Relaxed surfaces of ScZn2 (P63/mmc)

Miller indices refer to the conventional cell with roughly a = 5.2 Å, c = 8.4 Å. A slab's termination, or an adsorbate's site, needn't be the most stable one. Unless it was free, the lattice is the bulk crystal's, which may come from another functional.

A (10-10) slab (12 Sc and 24 Zn atoms), relaxed in r2SCAN:
36
Lattice="5.2169 0 0 0 8.4092 0 0 0 27.025" pbc="T T F"
Zn 2.608 6.307 7.345
Sc 0 4.734 7.516
Sc 0 7.88 7.516
Zn 1.264 2.102 8.261
Zn 3.953 2.102 8.261
Zn 2.608 0.041 8.982
Zn 2.608 4.164 8.982
Zn 1.284 6.307 9.709
Zn 3.933 6.307 9.709
Sc 0 0.488 10.479
Sc 0 3.716 10.479
Zn 2.608 2.102 10.577
Zn 0 6.307 11.942
Sc 2.608 4.727 11.998
Sc 2.608 7.887 11.998
Zn 1.33 2.102 12.754
Zn 3.887 2.102 12.754
Zn 0 0 13.513
Zn 0 4.205 13.513
Zn 1.33 6.307 14.271
Zn 3.887 6.307 14.271
Sc 2.608 0.522 15.027
Sc 2.608 3.682 15.027
Zn 0 2.102 15.083
Zn 2.608 6.307 16.448
Sc 0 4.693 16.546
Sc 0 7.921 16.546
Zn 1.284 2.102 17.316
Zn 3.933 2.102 17.316
Zn 2.608 4.246 18.043
Zn 2.608 8.368 18.043
Zn 1.264 6.307 18.764
Zn 3.953 6.307 18.764
Sc 0 0.529 19.509
Sc 0 3.675 19.509
Zn 2.608 2.102 19.68

A (0001) slab (8 Sc and 16 Zn atoms), relaxed in r2SCAN with the first 8 atoms held:
24
Lattice="5.2169 0 0 -2.6085 4.518 0 0 0 30.1352" pbc="T T F"
Zn 0 0 12.174
Sc 0 3.012 12.693
Zn 1.338 0.772 14.276
Zn 3.879 0.772 14.276
Zn 2.608 2.973 14.276
Sc 0 3.012 15.859
Zn 0 0 16.378
Sc 2.608 1.506 16.897
Sc 0 3.012 7.573
Zn 0 0 7.867
Sc 2.608 1.506 8.495
Zn 0 1.531 10.06
Zn -1.283 3.753 10.06
Zn 1.283 3.753 10.06
Sc 2.608 1.506 11.625
Zn 0 1.556 18.459
Zn -1.261 3.74 18.459
Zn 1.261 3.74 18.459
Sc 2.608 1.506 20.147
Zn 0 0 20.485
Sc 0 3.012 21.205
Zn 1.301 0.751 22.634
Zn 3.916 0.751 22.634
Zn 2.608 3.016 22.634

A (10-12) slab (16 Sc and 32 Zn atoms), relaxed in r2SCAN:
48
Lattice="5.2169 0 0 0 12.3436 0 0 0 26.9457" pbc="T T F"
Sc 0 3.238 7.695
Zn 1.326 0.491 7.943
Zn 3.891 0.491 7.943
Sc 2.608 10.121 8.261
Zn 0 6.079 8.444
Zn 0 8.525 8.835
Zn 2.608 2.438 8.926
Zn 0 11.105 9.271
Sc 2.608 7.035 9.39
Zn 1.288 4.417 9.902
Zn 3.929 4.417 9.902
Sc 0 1.657 10.247
Sc 2.608 12.149 10.582
Zn 1.341 9.466 10.881
Zn 3.876 9.466 10.881
Sc 0 6.759 11.267
Zn 2.608 2.71 11.504
Zn 2.608 5.294 11.935
Zn 0 11.45 11.973
Zn 2.608 7.852 12.363
Sc 0 3.81 12.566
Zn 1.336 1.088 12.97
Zn 3.881 1.088 12.97
Sc 2.608 10.689 13.393
Sc 0 8.919 13.553
Zn 1.272 6.177 13.976
Zn 3.944 6.177 13.976
Sc 2.608 3.455 14.38
Zn 0 11.756 14.583
Zn 0 1.971 15.011
Zn 2.608 8.158 14.973
Zn 0 4.555 15.441
Sc 2.608 0.505 15.679
Zn 1.267 10.142 16.065
Zn 3.949 10.142 16.065
Sc 0 7.46 16.363
Sc 2.608 5.607 16.699
Zn 1.321 2.848 17.044
Zn 3.896 2.848 17.044
Sc 0 0.23 17.556
Zn 2.608 8.503 17.674
Zn 0 4.827 18.019
Zn 2.608 11.083 18.111
Zn 2.608 1.185 18.501
Sc 0 9.488 18.684
Zn 1.282 6.774 19.003
Zn 3.935 6.774 19.003
Sc 2.608 4.026 19.251

A (11-22) slab (20 Sc and 40 Zn atoms), relaxed in r2SCAN:
60
Lattice="9.036 0 0 0 9.896 0 0 0 25.9828" pbc="T T F"
Zn 1.499 5.341 7.747
Sc 7.493 1.752 8.361
Sc 6.072 6.71 8.352
Zn 8.324 4.636 8.55
Zn 3.776 4.729 8.534
Zn 9.033 7.158 8.637
Zn 5.187 9.612 8.588
Zn 0.796 9.696 8.58
Zn 4.564 2.158 8.749
Sc 1.558 2.607 8.821
Sc 2.985 7.641 8.788
Zn 6.086 4.024 9.594
Zn 7.496 8.95 9.599
Sc 2.992 0.379 10.533
Sc 1.566 5.326 10.557
Zn 8.287 3.311 10.736
Zn 5.278 8.266 10.727
Zn 9.023 0.844 10.816
Zn 3.726 3.317 10.84
Zn 4.55 5.788 10.765
Zn 0.81 8.269 10.826
Sc 6.048 1.254 11.047
Sc 7.548 6.215 11.004
Zn 1.537 2.611 11.9
Zn 3 7.563 11.886
Sc 6.003 3.959 12.66
Sc 7.55 8.877 12.666
Zn 0.795 6.881 12.946
Zn 3.731 1.928 12.973
Zn 8.241 1.91 13.037
Zn 0 4.396 12.991
Zn 5.305 6.863 13.01
Zn 4.518 9.344 12.991
Sc 3.033 4.832 13.323
Sc 1.486 9.811 13.317
Zn 6.036 1.228 14.097
Zn 7.499 6.18 14.083
Sc 2.988 7.537 14.936
Sc 1.488 2.576 14.978
Zn 5.31 5.474 15.143
Zn 8.226 0.522 15.157
Zn 4.486 3.003 15.218
Zn 0.749 5.48 15.246
Zn 0.013 7.948 15.167
Zn 3.758 0.526 15.256
Sc 7.469 3.465 15.426
Sc 6.044 8.412 15.449
Zn 2.95 4.767 16.389
Zn 1.54 9.737 16.383
Sc 6.051 1.15 17.195
Sc 7.478 6.184 17.162
Zn 4.472 6.633 17.234
Zn 0.003 1.633 17.346
Zn 5.26 4.063 17.449
Zn 0.712 4.155 17.433
Zn 8.24 8.991 17.403
Zn 3.849 9.076 17.394
Sc 2.964 2.081 17.631
Sc 1.543 7.039 17.621
Zn 7.537 3.45 18.236

A (10-11) slab (24 Sc and 48 Zn atoms), relaxed in r2SCAN with the first 28 atoms held:
72
Lattice="9.896 0 0 -2.7502 10.0648 0 0 0 26.8918" pbc="T T F"
Sc 6.212 4.401 11.43
Sc 4.837 9.434 11.43
Zn 3.314 3.61 11.482
Zn 1.939 8.642 11.482
Zn 0.823 2.929 11.848
Zn -0.552 7.961 11.848
Zn 8.227 2.248 12.213
Zn 6.852 7.28 12.213
Sc 5.33 1.456 12.265
Sc 3.955 6.489 12.265
Sc 0.382 0.104 12.929
Sc -0.994 5.137 12.929
Zn 2.609 2.03 13.523
Zn 1.904 4.611 13.523
Zn 1.234 7.063 13.523
Zn 0.529 9.643 13.523
Zn 4.396 3.905 13.838
Zn 3.02 8.938 13.838
Zn 7.557 0.748 14.152
Zn 6.887 3.199 14.152
Zn 6.182 5.78 14.152
Zn 5.512 8.232 14.152
Sc -0.111 2.674 14.747
Sc -1.486 7.706 14.747
Sc 4.837 1.322 15.41
Sc 3.462 6.354 15.41
Zn 1.939 0.53 15.462
Zn 0.564 5.562 15.462
Zn 4.788 6.696 7.601
Sc 7.524 7.469 7.621
Zn 2.194 5.997 8.103
Zn 1.088 0.154 8.185
Zn 3.447 0.956 8.168
Zn -0.285 5.48 8.196
Sc 5.348 9.624 8.342
Sc 6.775 4.502 8.352
Sc 1.662 3.174 8.862
Sc 0.483 8.228 8.957
Zn 5.42 0.136 9.536
Zn 4.714 2.645 9.533
Zn 4.041 5.059 9.521
Zn 3.34 7.75 9.526
Zn 7.153 1.953 9.902
Zn 5.781 6.988 9.951
Zn -0.249 1.267 10.146
Zn -0.941 3.815 10.133
Zn -1.633 6.28 10.197
Zn -2.337 8.86 10.208
Sc 2.623 0.755 10.745
Sc 1.26 5.713 10.74
Zn 7.954 4.881 15.812
Zn 6.58 9.905 15.816
Zn 5.468 4.193 16.199
Sc 1.178 8.442 16.231
Zn 4.096 9.24 16.194
Sc 2.564 3.398 16.437
Sc 7.554 2.054 16.876
Sc 6.146 7.1 16.889
Zn 0.474 1.537 17.499
Zn -0.18 3.949 17.489
Zn -0.815 6.495 17.547
Zn -1.528 9.088 17.554
Zn 3.081 0.793 17.748
Zn 1.676 5.917 17.741
Zn 4.901 2.629 18.133
Zn 4.156 5.237 18.115
Zn 3.411 7.732 18.144
Zn 5.525 0.142 18.19
Sc 6.991 4.634 18.628
Sc 5.609 9.606 18.643
Sc 0.688 8.296 19.189
Zn 7.524 7.452 19.274

A (11-20) slab (16 Sc and 32 Zn atoms), relaxed in r2SCAN:
48
Lattice="8.4092 0 0 0 9.036 0 0 0 25.267" pbc="T T F"
Zn 2.102 3.955 7.568
Zn 6.307 5.081 7.568
Zn 2.102 1.501 8.701
Sc 4.635 2.976 8.711
Sc 7.979 2.976 8.711
Sc 0.431 6.06 8.711
Sc 3.774 6.06 8.711
Zn 6.307 7.535 8.701
Zn 0 0 8.888
Zn 4.205 0 8.888
Zn 6.307 0.828 9.993
Zn 2.102 8.208 9.993
Zn 2.102 3.718 10.077
Zn 6.307 5.318 10.077
Sc 0.514 1.508 11.335
Sc 3.691 1.508 11.335
Zn 6.307 2.99 11.303
Zn 0 4.518 11.326
Zn 4.205 4.518 11.326
Zn 2.102 6.046 11.303
Sc 4.718 7.528 11.335
Sc 7.895 7.528 11.335
Zn 6.307 0.773 12.559
Zn 2.102 8.263 12.559
Zn 2.102 3.745 12.708
Zn 6.307 5.291 12.708
Zn 0 0 13.941
Zn 4.205 0 13.941
Sc 4.718 3.01 13.932
Sc 7.895 3.01 13.932
Sc 0.514 6.026 13.932
Sc 3.691 6.026 13.932
Zn 2.102 1.528 13.964
Zn 6.307 7.508 13.964
Zn 6.307 0.8 15.19
Zn 2.102 8.236 15.19
Zn 2.102 3.69 15.274
Zn 6.307 5.346 15.274
Zn 0 4.518 16.379
Zn 4.205 4.518 16.379
Sc 0.431 1.542 16.556
Sc 3.774 1.542 16.556
Zn 6.307 3.017 16.566
Zn 2.102 6.019 16.566
Sc 4.635 7.494 16.556
Sc 7.979 7.494 16.556
Zn 6.307 0.563 17.699
Zn 2.102 8.473 17.699

A (10-13) slab (20 Sc and 40 Zn atoms), relaxed in r2SCAN with the first 19 atoms held:
60
Lattice="5.2169 0 0 2.6085 15.9507 0 0 0 26.5906" pbc="T T F"
Zn 3.879 13.876 11.211
Zn 6.555 13.876 11.211
Sc 2.608 0.663 11.376
Zn 5.217 4.637 11.995
Zn 2.608 8.272 12.214
Zn 5.217 11.907 12.433
Sc 2.608 15.882 13.052
Zn 1.338 2.669 13.216
Zn 3.879 2.669 13.216
Sc 2.608 5.439 13.361
Sc 5.217 7.266 13.449
Zn 5.217 14.328 13.405
Zn 3.946 10.037 13.593
Zn 6.488 10.037 13.593
Sc 2.608 12.775 13.758
Zn 2.608 0.798 14.377
Zn 5.217 4.433 14.596
Zn 2.608 8.068 14.814
Sc 5.217 12.043 15.434
Zn 2.608 15.751 7.658
Zn 2.608 3.693 7.921
Sc 5.217 7.631 8.338
Zn 2.608 6.052 8.599
Zn 3.935 10.344 8.57
Zn 6.499 10.344 8.57
Sc 2.608 13.062 8.631
Sc 5.217 15.008 8.581
Zn 1.316 1.735 8.828
Zn 3.901 1.735 8.828
Sc 5.217 4.464 8.974
Zn 2.608 8.431 9.559
Zn 5.217 12.216 9.737
Zn 2.608 15.786 10.176
Sc 2.608 3.759 10.676
Zn 1.272 6.495 10.805
Zn 3.945 6.495 10.805
Sc 5.217 9.244 10.971
Sc 2.608 11.139 11.038
Zn 5.217 2.233 11.057
Zn 3.872 14.762 15.598
Zn 6.562 14.762 15.598
Sc 5.217 1.611 15.702
Zn 2.608 10.496 15.731
Sc 2.608 3.474 15.86
Zn 1.339 6.212 15.999
Zn 3.878 6.212 15.999
Sc 5.217 8.917 16.111
Zn 2.608 12.956 16.963
Zn 2.608 0.519 17.061
Zn 5.217 4.3 17.256
Sc 2.608 8.267 17.84
Zn 3.924 10.964 17.898
Zn 6.509 10.964 17.898
Sc 5.217 13.649 18.004
Sc 2.608 15.722 18.073
Zn 1.32 2.395 18.246
Zn 3.897 2.395 18.246
Zn 5.217 6.689 18.201
Sc 2.608 5.101 18.469
Zn 5.217 9.053 18.885

A (20-21) slab (20 Sc and 40 Zn atoms), relaxed in r2SCAN with the first 20 atoms held:
60
Lattice="5.2169 0 0 2.6085 17.4147 0 0 0 25.3099" pbc="T T F"
Zn 5.217 16.243 10.722
Zn 2.608 5.32 10.867
Zn 3.879 14.012 10.923
Zn 6.555 14.012 10.923
Sc 2.608 11.29 10.951
Sc 5.217 6.839 11.315
Zn 2.608 2.889 11.813
Sc 2.608 16.353 12.312
Zn 3.946 9.18 12.704
Zn 6.488 9.18 12.704
Sc 5.217 11.902 12.675
Zn 2.608 0.457 12.76
Zn 2.608 6.949 12.904
Zn 2.608 13.441 13.049
Sc 5.217 1.997 13.133
Zn 1.271 4.719 13.105
Zn 3.946 4.719 13.105
Sc 5.217 14.96 13.497
Zn 2.608 11.01 13.995
Sc 5.217 7.06 14.493
Zn 5.217 3.94 7.795
Sc 2.608 0.045 8.05
Zn 5.217 1.484 8.27
Zn 3.902 10.367 8.435
Zn 6.532 10.367 8.435
Sc 2.608 13.061 8.363
Zn 5.217 14.684 8.59
Zn 1.314 5.899 8.746
Zn 3.903 5.899 8.746
Zn 5.217 8.112 8.678
Sc 2.608 3.182 8.781
Sc 2.608 16.117 9.172
Zn 5.217 12.239 9.612
Sc 2.608 8.207 10.019
Zn 1.273 1.06 10.502
Zn 3.944 1.06 10.502
Sc 5.217 3.757 10.509
Zn 5.217 9.789 10.639
Sc 2.608 2.591 14.857
Zn 2.608 8.607 14.924
Zn 3.938 17.276 14.912
Zn 6.496 17.276 14.912
Zn 2.608 15.04 15.05
Zn 5.217 4.105 15.17
Sc 5.217 10.171 15.341
Zn 3.943 12.823 15.294
Zn 6.491 12.823 15.294
Sc 2.608 5.69 15.811
Zn 5.217 1.646 16.208
Sc 5.217 15.186 16.639
Zn 1.275 8.026 17.001
Zn 3.942 8.026 17.001
Sc 2.608 10.674 17.039
Zn 5.217 5.775 17.13
Zn 2.608 16.588 17.216
Zn 1.32 3.52 17.368
Zn 3.897 3.52 17.368
Sc 2.608 0.822 17.453
Zn 5.217 12.334 17.495
Sc 2.608 13.773 17.741

A (21-30) slab (24 Sc and 48 Zn atoms), relaxed in r2SCAN:
72
Lattice="8.4092 0 0 0 13.8026 0 0 0 24.5766" pbc="T T F"
Zn 6.307 5.849 7.549
Sc 4.633 12.899 7.622
Sc 7.981 12.899 7.622
Zn 2.102 4.762 7.793
Zn 2.102 11.389 7.858
Zn 6.307 1.415 8.165
Zn 4.209 9.963 8.213
Zn 8.405 9.963 8.213
Zn 6.307 8.449 8.277
Sc 0.413 6.98 8.553
Sc 3.792 6.98 8.553
Zn 2.102 13.761 8.671
Sc 4.693 3.852 8.99
Sc 7.921 3.852 8.99
Zn 6.307 10.963 9.147
Zn 2.102 2.486 9.354
Zn 2.102 9.319 9.456
Zn 0.045 0.98 9.791
Zn 4.16 0.98 9.791
Zn 6.307 6.457 9.998
Zn 6.307 13.318 10.055
Zn 2.102 4.887 10.272
Sc 0.482 11.859 10.377
Sc 3.722 11.859 10.377
Zn 6.307 2.022 10.778
Sc 4.73 8.882 10.878
Sc 7.884 8.882 10.878
Zn 2.102 7.413 11.097
Zn 2.102 0.487 11.291
Zn 0.002 5.9 11.376
Zn 4.203 5.9 11.376
Zn 6.307 4.408 11.637
Zn 6.307 11.364 11.709
Sc 0.505 2.953 11.93
Sc 3.7 2.953 11.93
Zn 2.102 9.831 11.976
Sc 4.709 0.005 12.646
Sc 7.905 0.005 12.646
Zn 6.307 6.93 12.6
Zn 2.102 5.397 12.868
Zn 2.102 12.352 12.94
Zn 4.206 10.861 13.2
Zn 8.407 10.861 13.2
Zn 6.307 2.47 13.285
Zn 6.307 9.347 13.48
Sc 0.525 7.879 13.699
Sc 3.679 7.879 13.699
Zn 2.102 0.936 13.799
Sc 4.687 4.901 14.199
Sc 7.927 4.901 14.199
Zn 6.307 11.873 14.304
Zn 2.102 3.442 14.522
Zn 2.102 10.304 14.579
Zn 4.249 1.978 14.785
Zn 8.365 1.978 14.785
Zn 6.307 7.442 15.121
Zn 6.307 0.471 15.223
Zn 2.102 5.797 15.429
Sc 0.488 12.908 15.587
Sc 3.717 12.908 15.587
Zn 6.307 2.999 15.906
Sc 4.618 9.78 16.023
Sc 7.996 9.78 16.023
Zn 2.102 8.311 16.3
Zn 2.102 1.542 16.411
Zn 0.004 6.798 16.364
Zn 4.201 6.798 16.364
Zn 6.307 5.371 16.719
Zn 6.307 11.998 16.783
Sc 0.428 3.862 16.954
Sc 3.776 3.862 16.954
Zn 2.102 10.912 17.028

A (20-23) slab (24 Sc and 48 Zn atoms), relaxed in r2SCAN with the first 29 atoms held:
72
Lattice="5.2169 0 0 2.6085 21.6002 0 0 0 25.9107" pbc="T T F"
Sc 2.608 1.418 10.968
Zn 3.879 15.217 11.425
Zn 6.555 15.217 11.425
Zn 2.608 4.38 11.47
Zn 2.608 6.986 11.587
Zn 2.608 9.593 11.703
Zn 3.946 20.356 11.748
Zn 6.488 20.356 11.748
Sc 2.608 12.554 12.206
Sc 5.217 5.637 12.434
Zn 5.217 0.878 12.466
Sc 2.608 17.718 12.499
Sc 5.217 10.801 12.727
Zn 1.338 2.999 13.184
Zn 3.879 2.999 13.184
Zn 5.217 13.763 13.229
Zn 5.217 16.369 13.346
Zn 1.271 8.139 13.507
Zn 3.946 8.139 13.507
Zn 5.217 18.975 13.462
Sc 2.608 0.337 13.964
Zn 2.608 10.26 14.225
Sc 2.608 15.02 14.192
Sc 2.608 5.501 14.258
Sc 2.608 20.184 14.486
Zn 3.946 12.382 14.943
Zn 6.488 12.382 14.943
Zn 5.217 1.545 14.988
Zn 5.217 4.151 15.104
Sc 5.217 4.411 7.668
Zn 5.217 7.338 8.036
Zn 1.32 1.681 8.324
Zn 3.896 1.681 8.324
Zn 5.217 9.814 8.303
Zn 5.217 12.471 8.291
Sc 5.217 15.301 8.819
Sc 2.608 8.494 8.863
Zn 2.608 3.776 8.974
Sc 2.608 13.532 9.142
Sc 5.217 20.592 9.052
Zn 2.608 16.551 9.563
Zn 1.294 5.882 9.675
Zn 3.923 5.882 9.675
Zn 5.217 0.139 9.864
Zn 2.608 19.11 9.856
Zn 1.351 11.019 10.042
Zn 3.866 11.019 10.042
Sc 5.217 3.204 10.419
Sc 5.217 8.346 10.726
Sc 5.217 17.827 10.722
Zn 5.217 13.102 10.797
Zn 5.217 6.718 15.178
Zn 3.9 17.558 15.281
Zn 6.533 17.558 15.281
Sc 5.217 9.737 15.779
Sc 2.608 2.801 15.913
Sc 5.217 14.978 16.031
Zn 5.217 19.706 15.96
Sc 2.608 7.883 16.345
Zn 1.302 0.169 16.749
Zn 3.915 0.169 16.749
Zn 2.608 11.03 16.769
Zn 2.608 13.63 16.831
Zn 2.608 16.095 16.893
Zn 1.343 5.217 17.051
Zn 3.874 5.217 17.051
Sc 2.608 19.086 17.289
Sc 5.217 2.632 17.618
Zn 5.217 7.387 17.621
Sc 5.217 12.221 17.628
Zn 1.268 9.543 18.295
Zn 3.949 9.543 18.295

A (11-21) slab (20 Sc and 40 Zn atoms), relaxed in r2SCAN with the first 21 atoms held:
60
Lattice="9.036 0 0 4.518 8.8045 0 0 0 27.3249" pbc="T T F"
Sc 3.012 1.974 11.624
Zn 9.036 2.47 11.778
Sc 6.024 2.966 11.932
Zn 0.772 0.066 12.433
Zn 5.29 0.086 12.369
Zn 10.58 4.478 12.401
Sc 6.024 5.99 12.87
Zn 9.036 6.486 13.024
Sc 12.048 6.982 13.177
Zn 3.746 4.102 13.615
Zn 7.491 8.494 13.646
Zn 8.264 4.082 13.678
Sc 7.53 1.202 14.116
Zn 4.518 1.697 14.269
Sc 1.506 2.193 14.423
Zn 6.063 3.705 14.892
Zn 5.29 8.118 14.86
Zn 9.808 8.098 14.924
Sc 10.542 5.218 15.361
Zn 4.518 5.713 15.515
Sc 7.53 6.209 15.669
Zn 9.617 1.436 7.562
Sc 6.065 7.48 7.93
Zn 8.948 7.992 8.32
Sc 12.06 8.45 8.298
Zn 2.962 1.237 8.674
Zn 8.349 5.617 8.723
Zn 3.73 5.693 8.671
Sc 7.513 2.832 9.116
Sc 10.568 3.725 9.289
Zn 4.465 3.247 9.36
Zn 5.332 0.913 9.872
Zn 6.039 5.242 9.864
Zn 0.765 0.855 9.963
Sc 10.547 6.737 10.393
Zn 4.519 7.257 10.588
Sc 7.476 7.735 10.697
Zn 7.483 0.473 11.146
Zn 8.269 4.849 11.125
Zn 3.723 4.872 11.214
Zn 8.252 3.303 16.084
Zn 3.739 3.332 16.162
Zn 12.009 7.71 16.155
Sc 2.995 0.449 16.617
Zn 9.044 0.924 16.749
Sc 6.059 1.444 16.889
Zn 5.303 7.335 17.336
Zn 1.515 2.932 17.448
Zn 9.849 7.272 17.409
Zn 8.991 4.945 17.915
Sc 6.046 4.514 17.954
Sc 2.984 5.355 18.171
Zn 3.787 2.591 18.588
Zn 7.512 6.971 18.63
Zn 8.272 2.512 18.667
Sc 12.053 8.476 19.05
Zn 4.468 0.175 19.066
Sc 1.581 0.715 19.377
Zn 5.993 2.085 19.611
Zn 5.141 6.765 19.748

A (11-23) slab (24 Sc and 48 Zn atoms), relaxed in r2SCAN with the first 29 atoms held:
72
Lattice="9.036 0 0 4.518 11.487 0 0 0 26.3329" pbc="T T F"
Sc 10.542 11.391 11.145
Zn 8.264 1.974 11.245
Zn 3.746 1.929 11.294
Zn 7.491 7.695 11.269
Sc 10.542 3.999 11.393
Zn 4.518 4.379 11.747
Sc 7.53 4.759 12.1
Zn 1.545 1.063 12.224
Zn 5.29 6.829 12.199
Zn 9.808 6.784 12.248
Sc 12.048 8.854 12.348
Zn 9.036 9.234 12.701
Sc 6.024 9.614 13.055
Zn 3.746 0.197 13.154
Zn 8.264 0.152 13.203
Zn 2.973 5.918 13.179
Sc 6.024 2.222 13.302
Zn 9.036 2.602 13.656
Sc 3.012 2.982 14.01
Zn 9.808 5.052 14.109
Zn 10.58 10.773 14.133
Zn 5.29 5.007 14.158
Sc 7.53 7.077 14.257
Zn 4.518 7.457 14.611
Sc 10.542 7.837 14.964
Zn 7.491 4.141 15.088
Zn 8.264 9.862 15.113
Zn 12.782 9.907 15.064
Sc 1.506 0.445 15.212
Zn 3.66 5.648 7.674
Sc 10.64 7.7 7.724
Zn 7.582 11.187 7.728
Zn 4.588 7.907 8.078
Sc 7.459 8.375 8.363
Zn 9.787 10.348 8.409
Zn 5.287 10.443 8.395
Zn 10.525 4.671 8.498
Sc 7.494 0.913 8.6
Zn 4.568 1.28 8.965
Sc 1.545 1.727 9.191
Zn 3.767 3.726 9.31
Zn 8.382 3.676 9.341
Zn 12.035 9.53 9.345
Sc 6.09 5.652 9.403
Zn 8.947 6.215 9.715
Sc 3.04 6.531 10.18
Zn 6.094 2.86 10.286
Zn 9.795 8.611 10.306
Zn 5.308 8.587 10.397
Sc 7.485 10.644 10.5
Zn 4.501 11.035 10.804
Zn 4.496 0.81 15.518
Sc 7.506 1.18 15.883
Zn 9.787 3.228 16.039
Zn 5.309 3.251 15.951
Zn 6.112 8.955 16.08
Sc 3.048 5.302 16.172
Zn 8.951 5.619 16.648
Zn 2.984 2.307 17.008
Sc 6.103 6.172 16.963
Zn 8.399 8.165 17.019
Zn 3.781 8.128 17.061
Sc 10.596 10.144 17.157
Zn 4.583 10.613 17.327
Sc 7.51 10.928 17.746
Zn 5.303 1.385 17.912
Zn 0.645 1.488 17.929
Zn 10.547 7.181 17.852
Sc 7.454 3.388 18.006
Zn 4.582 3.906 18.286
Sc 10.625 4.127 18.617
Zn 3.675 6.183 18.675

A (10-13) slab (40 Sc and 80 Zn atoms), relaxed in r2SCAN:
120
Lattice="10.4338 0 0 2.6085 15.9507 0 0 0 26.8094" pbc="T T F"
Zn 2.607 15.768 7.676
Zn 2.621 3.665 7.951
Zn 7.812 3.668 7.951
Sc 5.217 7.604 8.321
Sc 10.433 7.606 8.323
Zn 3.929 10.319 8.539
Zn 6.496 10.312 8.536
Zn 9.154 10.314 8.539
Zn 11.721 10.321 8.541
Zn 2.607 6.025 8.602
Zn 7.824 6.028 8.598
Sc 2.609 13.049 8.59
Sc 7.824 12.97 8.736
Sc 5.182 15.024 8.699
Sc 10.469 15.023 8.701
Zn 1.322 1.73 8.866
Zn 9.111 1.73 8.866
Zn 3.909 1.754 8.945
Zn 6.525 1.754 8.946
Sc 10.434 4.437 8.982
Sc 5.217 4.457 9.002
Zn 2.608 8.407 9.542
Zn 7.825 8.407 9.538
Zn 5.215 12.206 9.692
Zn 10.434 12.207 9.692
Zn 7.825 15.714 9.832
Zn 2.608 15.789 10.219
Sc 2.594 3.759 10.725
Sc 7.839 3.756 10.723
Zn 1.271 6.486 10.797
Zn 3.943 6.488 10.802
Zn 6.489 6.484 10.801
Zn 9.163 6.482 10.795
Sc 5.205 9.219 10.934
Sc 10.446 9.216 10.935
Sc 2.608 11.13 10.998
Sc 7.826 11.069 11.03
Zn 5.217 2.19 11.14
Zn 10.434 2.227 11.111
Zn 3.885 13.875 11.184
Zn 6.558 13.913 11.193
Zn 9.092 13.914 11.193
Zn 11.766 13.875 11.184
Sc 2.599 0.623 11.389
Sc 7.835 0.626 11.39
Zn 5.216 4.632 11.997
Zn 10.435 4.645 11.997
Zn 2.609 8.248 12.213
Zn 7.823 8.235 12.212
Zn 5.216 11.905 12.37
Zn 10.435 11.905 12.368
Sc 7.826 15.906 13.122
Sc 2.608 15.913 13.165
Zn 1.344 2.689 13.284
Zn 3.872 2.676 13.276
Zn 6.561 2.675 13.278
Zn 9.09 2.689 13.286
Sc 2.603 5.462 13.375
Sc 7.83 5.459 13.371
Sc 5.222 7.244 13.434
Sc 10.429 7.247 13.439
Zn 5.217 14.328 13.405
Zn 10.434 14.328 13.405
Zn 3.954 10.03 13.533
Zn 6.481 10.017 13.525
Zn 9.169 10.017 13.524
Zn 11.698 10.031 13.532
Sc 7.826 12.743 13.645
Sc 2.608 12.751 13.688
Zn 2.61 0.801 14.439
Zn 7.824 0.8 14.441
Zn 5.216 4.458 14.597
Zn 10.436 4.471 14.597
Zn 2.61 8.073 14.813
Zn 7.824 8.06 14.812
Sc 5.227 12.083 15.421
Sc 10.425 12.08 15.419
Zn 3.876 14.743 15.616
Zn 11.776 14.743 15.616
Zn 6.549 14.781 15.626
Zn 9.101 14.781 15.626
Zn 2.608 10.515 15.669
Zn 7.825 10.479 15.698
Sc 5.217 1.576 15.811
Sc 10.433 1.637 15.78
Sc 2.62 3.487 15.876
Sc 7.814 3.49 15.875
Zn 1.336 6.222 16.009
Zn 3.882 6.218 16.007
Zn 6.555 6.22 16.013
Zn 9.096 6.224 16.015
Sc 5.232 8.947 16.084
Sc 10.42 8.95 16.086
Zn 7.825 12.867 16.591
Zn 2.609 12.943 16.977
Zn 2.61 0.5 17.117
Zn 7.825 0.499 17.118
Zn 5.218 4.298 17.268
Zn 10.434 4.299 17.272
Sc 2.609 8.249 17.807
Sc 7.825 8.269 17.827
Zn 3.917 10.951 17.865
Zn 6.503 10.976 17.944
Zn 9.148 10.976 17.943
Zn 11.734 10.952 17.864
Sc 5.252 13.632 18.11
Sc 10.399 13.633 18.109
Sc 2.61 15.686 18.074
Zn 5.218 6.68 18.207
Zn 10.435 6.678 18.212
Sc 7.824 15.607 18.219
Zn 1.329 2.394 18.273
Zn 3.896 2.387 18.27
Zn 6.538 2.385 18.269
Zn 9.106 2.392 18.271
Sc 2.608 5.102 18.488
Sc 7.827 5.1 18.486
Zn 5.204 9.041 18.858
Zn 10.447 9.038 18.859
Zn 7.826 12.889 19.133
